Relaxed structures from a DFT study of Cl at the coincidence interface of Cu(111) with O-terminated α-quartz SiO2(0001)

They can include metastable forms and reference structures, such as a clean host or a free molecule. Learned potentials proposed many of the starting structures, and made any amorphous part.

A periodic cell (ClCu86O36Si15), relaxed in r2SCAN with the first 21 atoms held:
138
Lattice="7.585 4.3792 0 -7.585 4.3792 0 0.9284 1.6236 25.1475" pbc="T T T"
Si -5.202 5.273 21.644
Si -0.145 5.273 21.644
Si 4.911 5.273 21.644
O -0.626 3.957 22.442
O 4.431 3.957 22.442
O 1.903 8.336 22.442
O -5.014 6.44 22.781
O 0.042 6.44 22.781
O 5.099 6.44 22.781
Cu -2.304 3.803 23.806
Cu 2.752 3.803 23.806
Cu 0.224 8.182 23.806
Cu 0.218 3.717 24.172
Cu -6.228 5.935 24.248
Cu -3.625 5.899 24.156
Cu -1.172 5.935 24.248
Cu 1.432 5.899 24.156
Cu 3.885 5.936 24.248
Cu 6.489 5.899 24.156
Cu -2.31 8.096 24.172
Cu 2.747 8.097 24.172
Cu -2.047 1.401 1.008
Cu 0.511 1.419 1.021
Cu -3.318 3.561 0.99
Cu 1.739 3.563 0.988
Cu -4.573 5.78 1.007
Cu -2.018 5.798 1.019
Cu 0.483 5.78 1.008
Cu 3.039 5.8 1.023
Cu -0.788 7.941 0.987
Cu -5.827 3.574 1.074
Cu -0.77 3.574 1.071
Cu 4.286 3.574 1.07
Cu -2.048 2.855 3.087
Cu 0.498 2.859 3.105
Cu 3.01 2.86 3.084
Cu -3.302 5.042 3.074
Cu -0.774 5.049 3.086
Cu 1.754 5.047 3.076
Cu 6.813 5.043 3.069
Cu -5.824 5.052 3.086
Cu 4.284 5.051 3.087
Cu -2.03 7.237 3.101
Cu 0.481 7.234 3.086
Cu 3.025 7.237 3.114
Cu -0.778 2.124 5.14
Cu -2.043 4.312 5.147
Cu 3.013 4.322 5.149
Cu 5.55 4.323 5.149
Cu -3.307 6.505 5.134
Cu 0.494 8.698 5.136
Cu 1.762 2.132 5.154
Cu -4.565 4.323 5.167
Cu 0.49 4.323 5.156
Cu -0.771 6.505 5.151
Cu 1.746 6.507 5.154
Cu 4.284 6.505 5.169
Cu 0.5 1.4 7.186
Cu -3.306 3.588 7.246
Cu -0.778 3.58 7.195
Cu 1.754 3.596 7.237
Cu 4.278 3.584 7.181
Cu -4.562 5.791 7.239
Cu -2.044 5.766 7.186
Cu 0.478 5.777 7.248
Cu 3.004 5.784 7.213
Cu 5.55 5.782 7.231
Cu -0.758 7.968 7.205
Cu 1.748 7.968 7.215
Cu 0.459 2.848 9.246
Cu 4.255 5.044 9.227
Cu -2.041 7.204 9.188
Cu -2.056 2.858 9.329
Cu 3.048 2.889 9.327
Cu -5.858 5.047 9.254
Cu -0.821 5.002 9.261
Cu -3.3 5.054 9.318
Cu 1.774 5.079 9.326
Cu 6.833 5.069 9.266
Cu 0.515 7.248 9.327
Cu 3.016 7.224 9.3
Cu 5.567 4.178 11.118
Cu 1.725 2.144 11.229
Cu 0.457 4.338 11.225
Cu -4.651 4.373 11.212
Cu -0.795 6.445 11.209
Cu -0.747 2.189 11.438
Cu -2.087 4.32 11.436
Cu 2.969 4.311 11.449
Cu -3.338 6.494 11.446
Cu 0.468 8.716 11.422
Cu 1.695 6.542 11.472
Cl 4.726 5.853 12.254
Cu 1.098 3.278 13.345
Cu -1.386 7.607 13.305
Cu 3.37 7.769 13.345
O -2.575 4.195 13.376
O -2.983 6.742 13.447
O 0.108 8.642 13.396
O -0.472 2.431 13.543
O 2.654 4.167 13.485
O 1.907 6.677 13.477
Si 2.354 5.444 14.431
Si -2.695 5.454 14.384
Si 7.425 5.49 14.418
O -1.32 5.752 15.194
O 1.168 1.418 15.298
O 3.672 5.875 15.278
O 6.199 5.08 15.399
O 1.194 5.037 15.487
O -3.868 5.133 15.455
Si -5.234 5.336 16.292
Si -0.185 5.322 16.265
Si 4.853 5.349 16.251
O 4.421 3.948 16.929
O -0.619 3.949 16.984
O 1.951 8.309 16.972
O 0.013 6.525 17.32
O -5.029 6.492 17.39
O 5.104 6.486 17.363
Si -1.563 3.224 18.078
Si 3.507 3.233 18.061
Si 0.969 7.606 18.053
O -2.524 4.336 18.741
O 2.559 4.343 18.743
O 0.025 8.733 18.718
O -3.113 6.897 19.139
O -0.617 2.512 19.172
O 1.888 6.871 19.154
Si -2.662 5.513 19.847
Si 2.389 5.505 19.858
Si 7.446 5.504 19.85
O -1.228 5.756 20.54
O -6.295 5.754 20.55
O 3.819 5.77 20.553
O -3.77 5.048 20.919
O 1.29 5.023 20.932
O 6.338 5.019 20.916

A periodic cell (ClCu86O36Si15), relaxed in r2SCAN with the first 21 atoms held:
138
Lattice="7.585 4.3792 0 -7.585 4.3792 0 0.9284 1.6236 25.1475" pbc="T T T"
Si -5.202 5.273 21.644
Si -0.145 5.273 21.644
Si 4.911 5.273 21.644
O -0.626 3.957 22.442
O 4.431 3.957 22.442
O 1.903 8.336 22.442
O -5.014 6.44 22.781
O 0.042 6.44 22.781
O 5.099 6.44 22.781
Cu -2.304 3.803 23.806
Cu 2.752 3.803 23.806
Cu 0.224 8.182 23.806
Cu 0.218 3.717 24.172
Cu -6.228 5.935 24.248
Cu -3.625 5.899 24.156
Cu -1.172 5.935 24.248
Cu 1.432 5.899 24.156
Cu 3.885 5.936 24.248
Cu 6.489 5.899 24.156
Cu -2.31 8.096 24.172
Cu 2.747 8.097 24.172
Cu -2.056 1.414 1.005
Cu 0.501 1.43 1.019
Cu -3.328 3.575 0.991
Cu 1.73 3.575 0.989
Cu -4.586 5.792 1.006
Cu -2.028 5.81 1.02
Cu 0.471 5.793 1.004
Cu 3.029 5.81 1.02
Cu -0.798 7.953 0.99
Cu -5.835 3.585 1.075
Cu -0.781 3.585 1.073
Cu 4.279 3.586 1.073
Cu -2.071 2.879 3.087
Cu 0.479 2.879 3.101
Cu 2.988 2.88 3.083
Cu -5.849 5.071 3.088
Cu -3.325 5.067 3.074
Cu -0.795 5.073 3.083
Cu 1.734 5.069 3.071
Cu 4.266 5.075 3.085
Cu 6.793 5.066 3.07
Cu -2.05 7.258 3.107
Cu 0.461 7.256 3.089
Cu 3.006 7.258 3.114
Cu -0.81 2.159 5.133
Cu -2.078 4.352 5.144
Cu 0.457 4.354 5.142
Cu 2.988 4.355 5.134
Cu -3.342 6.541 5.142
Cu 0.458 8.725 5.149
Cu 1.728 2.159 5.158
Cu -4.599 4.353 5.163
Cu 5.523 4.356 5.151
Cu -0.803 6.537 5.161
Cu 1.717 6.535 5.154
Cu 4.258 6.539 5.174
Cu 0.439 1.44 7.184
Cu -3.346 3.633 7.244
Cu -0.831 3.633 7.183
Cu 1.719 3.645 7.202
Cu 4.242 3.64 7.188
Cu -4.605 5.822 7.236
Cu -2.091 5.823 7.194
Cu 0.44 5.814 7.24
Cu 2.974 5.817 7.207
Cu 5.516 5.82 7.245
Cu -0.813 8.006 7.24
Cu 1.707 7.998 7.213
Cu 0.405 2.926 9.187
Cu -5.9 5.077 9.23
Cu -2.123 7.269 9.248
Cu -2.081 2.915 9.32
Cu 2.987 2.918 9.278
Cu -3.365 5.088 9.34
Cu -0.889 5.089 9.25
Cu 1.721 5.122 9.315
Cu 4.208 5.081 9.256
Cu 6.799 5.113 9.329
Cu 0.467 7.288 9.328
Cu 2.955 7.296 9.287
Cu 1.563 2.273 11.126
Cu 5.47 4.343 11.228
Cu 0.372 4.401 11.2
Cu -0.85 6.529 11.223
Cu 4.234 6.479 11.211
Cu -2.099 4.341 11.435
Cu 2.946 4.349 11.414
Cu 1.706 6.535 11.449
Cu -0.886 2.163 11.465
Cu -3.34 6.571 11.454
Cu 0.381 8.693 11.452
Cl -5.044 5.069 12.276
Cu 0.941 3.276 13.309
Cu 3.818 7.496 13.336
Cu -1.468 7.633 13.344
O 2.548 4.116 13.389
O -2.308 4.221 13.415
O 2.174 6.673 13.401
O -0.55 2.242 13.47
O -3.022 6.75 13.534
O 0.111 8.471 13.509
Si -2.644 5.448 14.418
Si 2.403 5.396 14.369
Si 7.453 5.39 14.437
O 1.222 1.435 15.231
O 3.762 5.697 15.207
O -1.331 5.829 15.293
O -3.842 5.013 15.424
O 1.198 5.108 15.413
O 6.302 5.054 15.524
Si -5.2 5.322 16.244
Si -0.149 5.338 16.274
Si 4.908 5.316 16.284
O -0.569 3.939 16.96
O 4.497 3.951 17.024
O 1.934 8.328 16.958
O -4.971 6.499 17.32
O 5.073 6.543 17.315
O 0.075 6.488 17.374
Si -1.548 3.237 18.047
Si 3.511 3.226 18.079
Si 0.999 7.613 18.069
O 2.534 4.336 18.727
O -2.49 4.36 18.72
O 0.035 8.716 18.741
O -0.626 2.492 19.14
O -3.163 6.886 19.194
O 1.946 6.897 19.16
Si 2.393 5.504 19.847
Si -2.667 5.5 19.859
Si 7.449 5.504 19.852
O 3.827 5.747 20.54
O -6.29 5.768 20.548
O -1.238 5.759 20.554
O -3.772 5.007 20.924
O 1.284 5.034 20.917
O 6.346 5.03 20.926

A periodic cell (ClCu87O36Si15), relaxed in r2SCAN with the first 21 atoms held:
139
Lattice="7.585 4.3792 0 -7.585 4.3792 0 0.9284 1.6236 25.1475" pbc="T T T"
Si -5.202 5.273 21.644
Si -0.145 5.273 21.644
Si 4.911 5.273 21.644
O -0.626 3.957 22.442
O 4.431 3.957 22.442
O 1.903 8.336 22.442
O -5.014 6.44 22.781
O 0.042 6.44 22.781
O 5.099 6.44 22.781
Cu -2.304 3.803 23.806
Cu 2.752 3.803 23.806
Cu 0.224 8.182 23.806
Cu 0.218 3.717 24.172
Cu -6.228 5.935 24.248
Cu -3.625 5.899 24.156
Cu -1.172 5.935 24.248
Cu 1.432 5.899 24.156
Cu 3.885 5.936 24.248
Cu 6.489 5.899 24.156
Cu -2.31 8.096 24.172
Cu 2.747 8.097 24.172
Cu -2.057 1.409 1
Cu 0.501 1.427 1.017
Cu -3.328 3.568 0.983
Cu 1.729 3.568 0.983
Cu -4.586 5.788 1
Cu -2.027 5.807 1.017
Cu 0.472 5.788 0.999
Cu 3.03 5.804 1.017
Cu -0.798 7.949 0.987
Cu -5.835 3.579 1.068
Cu -0.781 3.582 1.07
Cu 4.279 3.581 1.069
Cu -2.07 2.871 3.076
Cu 0.477 2.872 3.097
Cu 2.988 2.87 3.074
Cu -5.849 5.063 3.075
Cu -3.322 5.058 3.06
Cu -0.791 5.069 3.077
Cu 1.734 5.056 3.061
Cu 4.268 5.063 3.079
Cu 6.791 5.06 3.066
Cu 0.463 7.248 3.079
Cu 3.009 7.248 3.099
Cu -2.047 7.252 3.104
Cu 1.726 2.145 5.141
Cu -0.814 2.152 5.129
Cu -4.597 4.34 5.137
Cu -2.071 4.344 5.125
Cu 0.46 4.346 5.14
Cu 2.991 4.336 5.125
Cu -3.337 6.527 5.125
Cu 1.723 6.517 5.129
Cu 0.456 8.716 5.132
Cu 5.525 4.345 5.156
Cu -0.795 6.531 5.159
Cu 4.262 6.523 5.152
Cu 0.433 1.424 7.168
Cu -3.334 3.617 7.197
Cu -0.831 3.626 7.181
Cu 1.719 3.621 7.19
Cu 4.245 3.611 7.183
Cu -4.605 5.806 7.201
Cu -2.082 5.814 7.179
Cu 0.456 5.808 7.235
Cu 2.981 5.788 7.181
Cu 5.512 5.811 7.249
Cu -0.805 8.001 7.249
Cu 1.706 7.981 7.167
Cu 0.4 2.904 9.174
Cu 4.21 5.042 9.249
Cu -5.914 5.059 9.188
Cu -0.87 5.09 9.236
Cu 2.96 7.231 9.184
Cu -2.076 2.909 9.326
Cu 2.982 2.892 9.277
Cu -3.338 5.097 9.276
Cu 1.718 5.082 9.304
Cu -2.112 7.262 9.254
Cu 0.47 7.278 9.341
Cu 6.786 5.11 9.35
Cu 1.531 2.209 11.096
Cu -4.65 4.21 11.099
Cu 5.439 4.342 11.249
Cu 0.336 4.367 11.181
Cu -0.87 6.508 11.241
Cu 4.196 6.463 11.198
Cu -2.133 4.338 11.444
Cu 2.911 4.324 11.417
Cu -0.921 2.153 11.523
Cu 1.652 6.495 11.469
Cu -3.347 6.57 11.463
Cu 0.351 8.679 11.457
Cl -5.16 5.518 12.802
Cu 0.844 3.365 13.32
Cu 3.74 7.55 13.32
O 2.496 4.154 13.384
O -2.384 4.273 13.44
O 2.111 6.704 13.442
Cu -1.401 7.669 13.364
O 0.139 8.553 13.517
O -0.622 2.294 13.55
O -2.95 6.833 13.597
Si 2.385 5.418 14.387
Si 7.424 5.435 14.489
Si -2.647 5.5 14.464
O 3.762 5.725 15.193
O -1.309 5.808 15.325
O 1.146 1.471 15.361
O 6.267 5.006 15.536
O -3.858 5.116 15.482
O 1.22 5.102 15.469
Si -5.229 5.345 16.31
Si -0.137 5.323 16.314
Si 4.879 5.311 16.288
O -0.561 3.922 16.991
O 4.433 3.946 17.013
O 1.948 8.31 16.974
O 5.067 6.531 17.326
O -5.016 6.483 17.427
O 0.077 6.475 17.415
Si -1.563 3.233 18.062
Si 3.49 3.235 18.114
Si 0.997 7.616 18.088
O -2.505 4.372 18.713
O 0.032 8.735 18.733
O 2.525 4.359 18.751
O -0.657 2.498 19.176
O -3.147 6.913 19.213
O 1.935 6.921 19.201
Si -2.667 5.51 19.857
Si 2.392 5.523 19.869
Si 7.443 5.506 19.861
O -1.231 5.753 20.547
O 3.834 5.763 20.544
O -6.295 5.769 20.554
O -3.771 5.016 20.923
O 1.295 5.037 20.942
O 6.348 5.014 20.936

A periodic cell (ClCu86O36Si15), relaxed in r2SCAN with the first 21 atoms held:
138
Lattice="7.585 4.3792 0 -7.585 4.3792 0 0.9284 1.6236 25.1475" pbc="T T T"
Si -5.202 5.273 21.644
Si -0.145 5.273 21.644
Si 4.911 5.273 21.644
O -0.626 3.957 22.442
O 4.431 3.957 22.442
O 1.903 8.336 22.442
O -5.014 6.44 22.781
O 0.042 6.44 22.781
O 5.099 6.44 22.781
Cu -2.304 3.803 23.806
Cu 2.752 3.803 23.806
Cu 0.224 8.182 23.806
Cu 0.218 3.717 24.172
Cu -6.228 5.935 24.248
Cu -3.625 5.899 24.156
Cu -1.172 5.935 24.248
Cu 1.432 5.899 24.156
Cu 3.885 5.936 24.248
Cu 6.489 5.899 24.156
Cu -2.31 8.096 24.172
Cu 2.747 8.097 24.172
Cu -2.081 1.411 0.998
Cu 0.477 1.427 1.024
Cu -3.347 3.569 0.984
Cu 1.711 3.571 0.986
Cu -4.609 5.789 1
Cu -2.049 5.803 1.023
Cu 0.448 5.789 1.001
Cu 3.005 5.805 1.023
Cu -0.819 7.948 0.983
Cu -5.857 3.584 1.072
Cu -0.797 3.581 1.073
Cu 4.257 3.579 1.072
Cu -2.111 2.874 3.076
Cu 0.44 2.876 3.112
Cu 2.948 2.872 3.085
Cu -5.893 5.072 3.083
Cu -3.365 5.058 3.065
Cu -0.831 5.063 3.087
Cu 1.689 5.059 3.071
Cu 4.222 5.066 3.077
Cu 6.745 5.061 3.062
Cu -2.09 7.25 3.104
Cu 0.415 7.254 3.078
Cu 2.963 7.253 3.099
Cu -0.874 2.154 5.128
Cu -2.13 4.34 5.14
Cu 2.923 4.342 5.136
Cu 5.449 4.343 5.143
Cu -4.664 4.352 5.141
Cu -3.396 6.521 5.137
Cu 1.649 6.536 5.13
Cu 4.188 6.53 5.144
Cu 0.387 8.729 5.13
Cu 1.67 2.155 5.173
Cu 0.404 4.348 5.172
Cu -0.859 6.524 5.157
Cu 0.359 1.446 7.184
Cu -3.439 3.631 7.191
Cu -0.894 3.619 7.199
Cu 4.151 3.602 7.183
Cu -2.157 5.794 7.205
Cu 2.871 5.813 7.174
Cu 5.414 5.811 7.197
Cu -0.9 7.987 7.197
Cu 1.604 8.017 7.179
Cu 1.65 3.631 7.252
Cu -4.681 5.811 7.253
Cu 0.37 5.818 7.263
Cu -2.195 2.901 9.238
Cu 4.089 5.067 9.191
Cu 6.66 5.09 9.225
Cu -2.207 7.236 9.223
Cu 2.803 7.3 9.179
Cu 0.325 2.896 9.259
Cu -0.937 5.038 9.29
Cu -6.038 5.115 9.251
Cu -3.429 5.079 9.334
Cu 0.334 7.3 9.338
Cu 2.896 2.886 9.364
Cu 1.609 5.12 9.366
Cu 5.323 4.249 11.139
Cu 3.893 6.584 11.107
Cu -4.821 4.405 11.2
Cu -0.971 6.48 11.241
Cu 1.544 2.166 11.282
Cu 0.288 4.325 11.301
Cu -2.217 4.3 11.419
Cu 2.794 4.325 11.384
Cu 0.277 8.78 11.369
Cu -3.479 6.51 11.571
Cu 1.493 6.575 11.567
Cl 5.606 6.081 12.334
O 2.815 4.306 13.342
Cu -1.369 7.741 13.329
Cu 3.455 7.849 13.328
O 0.135 8.803 13.307
Cu 1.245 3.374 13.424
O -2.474 4.244 13.391
O -2.895 6.771 13.58
O 2.002 6.776 13.573
O -0.165 2.618 14.172
Si -2.467 5.465 14.448
Si 2.577 5.506 14.411
Si 7.681 5.472 14.554
O -0.993 5.729 15.075
O 3.973 5.859 15.152
O -6.041 5.34 15.257
O 6.465 4.949 15.521
O 1.503 5.022 15.53
O -3.473 5.111 15.672
Si 0.092 5.399 16.233
Si 5.088 5.399 16.242
Si -4.913 5.29 16.388
O 4.559 4.11 17.05
O -0.387 4.155 17.127
O 0.282 6.723 17.132
O -4.919 6.652 17.247
O 5.319 6.659 17.209
O 2.344 8.403 17.327
Si 3.567 3.335 18.061
Si -1.428 3.355 18.065
Si 1.111 7.704 18.107
O -2.47 4.398 18.721
O 2.561 4.394 18.741
O 0.075 8.812 18.674
O -0.59 2.575 19.201
O -3.127 6.935 19.163
O 1.785 6.875 19.308
Si -2.658 5.545 19.847
Si 7.452 5.543 19.841
Si 2.369 5.5 19.904
O -6.299 5.768 20.568
O -1.224 5.783 20.552
O 3.805 5.778 20.577
O 6.327 5.032 20.883
O -3.771 5.052 20.908
O 1.297 4.958 20.977

A periodic cell (ClCu86O36Si15), relaxed in r2SCAN with the first 21 atoms held:
138
Lattice="7.585 4.3792 0 -7.585 4.3792 0 0.9284 1.6236 25.1475" pbc="T T T"
Si -5.202 5.273 21.644
Si -0.145 5.273 21.644
Si 4.911 5.273 21.644
O -0.626 3.957 22.442
O 4.431 3.957 22.442
O 1.903 8.336 22.442
O -5.014 6.44 22.781
O 0.042 6.44 22.781
O 5.099 6.44 22.781
Cu -2.304 3.803 23.806
Cu 2.752 3.803 23.806
Cu 0.224 8.182 23.806
Cu 0.218 3.717 24.172
Cu -6.228 5.935 24.248
Cu -3.625 5.899 24.156
Cu -1.172 5.935 24.248
Cu 1.432 5.899 24.156
Cu 3.885 5.936 24.248
Cu 6.489 5.899 24.156
Cu -2.31 8.096 24.172
Cu 2.747 8.097 24.172
Cu -2.013 1.402 1.01
Cu 0.544 1.423 1.012
Cu -3.29 3.562 0.989
Cu 1.766 3.564 0.99
Cu -4.54 5.782 1.006
Cu -1.984 5.804 1.01
Cu 0.517 5.779 1.01
Cu 3.072 5.801 1.014
Cu -0.76 7.944 0.992
Cu -5.798 3.577 1.068
Cu -0.742 3.576 1.071
Cu 4.317 3.576 1.068
Cu -1.989 2.857 3.087
Cu 0.555 2.859 3.1
Cu 3.07 2.857 3.08
Cu -3.238 5.045 3.063
Cu 1.816 5.043 3.074
Cu 6.874 5.049 3.072
Cu -5.767 5.055 3.076
Cu -0.711 5.055 3.081
Cu 4.347 5.05 3.08
Cu -1.965 7.24 3.102
Cu 0.545 7.236 3.085
Cu 3.085 7.236 3.097
Cu -0.693 2.134 5.149
Cu 1.846 2.131 5.15
Cu -4.476 4.321 5.137
Cu -1.95 4.322 5.135
Cu 3.11 4.313 5.137
Cu -3.208 6.509 5.128
Cu 1.842 6.5 5.147
Cu 4.37 6.503 5.15
Cu 0.583 8.701 5.135
Cu 0.577 4.319 5.151
Cu 5.643 4.326 5.153
Cu -0.672 6.509 5.159
Cu 0.598 1.405 7.187
Cu -3.18 3.587 7.2
Cu -0.67 3.603 7.219
Cu 1.873 3.593 7.219
Cu 4.408 3.587 7.198
Cu -4.43 5.789 7.182
Cu -1.905 5.783 7.191
Cu 0.617 5.763 7.238
Cu 3.138 5.752 7.203
Cu 5.654 5.791 7.231
Cu -0.643 7.974 7.216
Cu 1.869 7.957 7.185
Cu 0.607 2.849 9.238
Cu -5.675 5.048 9.169
Cu -3.114 5.065 9.239
Cu 3.15 7.205 9.207
Cu -1.882 2.881 9.333
Cu 3.184 2.879 9.28
Cu 4.42 5.015 9.281
Cu -0.642 5.052 9.311
Cu 1.926 5.052 9.346
Cu 6.965 5.055 9.28
Cu -1.874 7.24 9.25
Cu 0.648 7.24 9.294
Cu -4.268 4.266 11.136
Cu 1.922 2.161 11.178
Cu 4.427 6.419 11.222
Cu 0.612 4.311 11.255
Cu 5.693 4.296 11.262
Cu -3.105 6.515 11.321
Cu -0.62 6.503 11.289
Cu -0.653 2.082 11.388
Cu 1.878 6.495 11.415
Cu -1.861 4.275 11.533
Cu 3.136 4.287 11.568
Cl -6.114 4.641 12.226
O -0.459 2.054 13.326
O -3.145 6.532 13.288
Cu 3.748 7.376 13.342
Cu 1.057 3.084 13.351
O 2.102 6.585 13.395
Cu -1.591 7.489 13.424
O -2.369 4.059 13.545
O 2.574 4.063 13.604
O -0.213 8.244 14.236
Si -2.919 5.345 14.374
Si 2.12 5.37 14.457
Si 7.144 5.402 14.587
O -4.316 5.017 15.122
O 0.658 5.087 15.097
O 5.703 5.583 15.293
O 0.791 1.532 15.543
O -1.835 5.822 15.486
O 3.129 5.749 15.668
Si -5.451 5.328 16.238
Si -0.477 5.324 16.223
Si 4.547 5.44 16.382
O -0.771 3.897 16.925
O 4.483 3.954 17.008
O 1.833 8.307 16.97
O -4.938 6.445 17.279
O -0.023 6.429 17.302
O 4.843 6.53 17.527
Si 0.911 7.525 18.039
Si -1.641 3.188 18.094
Si 3.514 3.181 18.053
O 2.526 4.259 18.739
O -2.497 4.33 18.825
O -0.03 8.613 18.774
O -0.616 2.424 19.081
O 1.88 6.795 19.101
O -3.149 6.867 19.173
Si 2.383 5.447 19.834
Si 7.444 5.451 19.835
Si -2.658 5.515 19.895
O -6.282 5.72 20.517
O 3.812 5.726 20.538
O -1.224 5.799 20.567
O 1.284 5.002 20.93
O 6.351 5.039 20.945
O -3.747 5.038 20.98

A periodic cell (ClCu87O36Si15), relaxed in r2SCAN with the first 21 atoms held:
139
Lattice="7.585 4.3792 0 -7.585 4.3792 0 0.9284 1.6236 25.1475" pbc="T T T"
Si -5.202 5.273 21.644
Si -0.145 5.273 21.644
Si 4.911 5.273 21.644
O -0.626 3.957 22.442
O 4.431 3.957 22.442
O 1.903 8.336 22.442
O -5.014 6.44 22.781
O 0.042 6.44 22.781
O 5.099 6.44 22.781
Cu -2.304 3.803 23.806
Cu 2.752 3.803 23.806
Cu 0.224 8.182 23.806
Cu 0.218 3.717 24.172
Cu -6.228 5.935 24.248
Cu -3.625 5.899 24.156
Cu -1.172 5.935 24.248
Cu 1.432 5.899 24.156
Cu 3.885 5.936 24.248
Cu 6.489 5.899 24.156
Cu -2.31 8.096 24.172
Cu 2.747 8.097 24.172
Cu -2.058 1.409 1
Cu 0.5 1.428 1.017
Cu -3.328 3.568 0.983
Cu 1.73 3.571 0.987
Cu -4.586 5.788 0.999
Cu -2.028 5.804 1.017
Cu 0.47 5.789 1
Cu 3.029 5.807 1.017
Cu -0.8 7.948 0.983
Cu -5.838 3.582 1.07
Cu -0.778 3.581 1.069
Cu 4.278 3.58 1.068
Cu -2.07 2.871 3.074
Cu 0.479 2.874 3.104
Cu 2.99 2.871 3.079
Cu -5.85 5.07 3.077
Cu -3.324 5.057 3.061
Cu -0.79 5.064 3.079
Cu 1.733 5.061 3.066
Cu 4.262 5.064 3.075
Cu 6.789 5.059 3.06
Cu -2.049 7.249 3.099
Cu 0.457 7.251 3.076
Cu 3.004 7.252 3.097
Cu -0.811 2.15 5.125
Cu -4.599 4.347 5.14
Cu -2.068 4.338 5.125
Cu 2.981 4.338 5.132
Cu 5.514 4.341 5.136
Cu -3.336 6.519 5.128
Cu 1.711 6.533 5.129
Cu 4.252 6.526 5.141
Cu 0.455 8.725 5.125
Cu 1.731 2.154 5.159
Cu 0.466 4.347 5.156
Cu -0.797 6.525 5.152
Cu 0.443 1.438 7.179
Cu -3.341 3.623 7.19
Cu -0.815 3.614 7.183
Cu 1.72 3.624 7.249
Cu 4.231 3.604 7.167
Cu -4.604 5.81 7.235
Cu -2.079 5.791 7.181
Cu 0.452 5.813 7.249
Cu 2.958 5.806 7.167
Cu 5.505 5.808 7.201
Cu -0.809 7.999 7.197
Cu 1.694 8.007 7.18
Cu -0.851 5.045 9.249
Cu -5.931 5.093 9.235
Cu 4.195 5.062 9.187
Cu -2.1 7.234 9.184
Cu 2.924 7.287 9.174
Cu -2.079 2.895 9.277
Cu 0.412 2.886 9.255
Cu 2.995 2.901 9.341
Cu -3.343 5.085 9.304
Cu 1.725 5.113 9.35
Cu 6.771 5.1 9.276
Cu 0.449 7.291 9.325
Cu 5.458 4.214 11.099
Cu 4.053 6.591 11.096
Cu 1.654 2.132 11.241
Cu 0.378 4.346 11.249
Cu -4.725 4.37 11.18
Cu -0.865 6.466 11.198
Cu -2.15 4.328 11.415
Cu 0.391 8.722 11.442
Cu -0.823 2.196 11.464
Cu 2.875 4.304 11.454
Cu -3.409 6.498 11.471
Cu 1.603 6.536 11.525
Cl 4.956 5.526 12.801
Cu -1.319 7.556 13.319
Cu 3.37 7.749 13.32
Cu 1.127 3.295 13.364
O -2.563 4.158 13.382
O -2.947 6.708 13.446
O 0.143 8.658 13.436
O 2.668 4.18 13.511
O -0.421 2.461 13.605
O 1.905 6.678 13.554
Si -2.669 5.421 14.387
Si 2.369 5.438 14.488
Si 7.468 5.503 14.465
O -1.29 5.726 15.19
O 1.223 1.425 15.324
O 3.677 5.851 15.36
O 1.213 5.004 15.536
O -3.831 5.103 15.473
O 6.257 5.116 15.483
Si -5.19 5.324 16.316
Si -0.175 5.311 16.287
Si 4.887 5.346 16.31
O -0.622 3.949 17.014
O 4.477 3.932 16.975
O 1.972 8.302 16.994
O 0.013 6.533 17.324
O -4.979 6.478 17.416
O 5.098 6.485 17.426
Si -1.566 3.236 18.113
Si 3.527 3.238 18.089
Si 0.967 7.613 18.063
O 2.56 4.357 18.734
O 0.023 8.752 18.712
O -2.531 4.359 18.752
O -0.618 2.535 19.212
O -3.121 6.922 19.201
O 1.87 6.878 19.178
Si -2.664 5.524 19.869
Si 2.386 5.507 19.861
Si 7.446 5.511 19.857
O -6.288 5.753 20.547
O -1.222 5.763 20.544
O 3.819 5.77 20.554
O -3.762 5.038 20.942
O 1.292 5.014 20.937
O 6.341 5.016 20.922
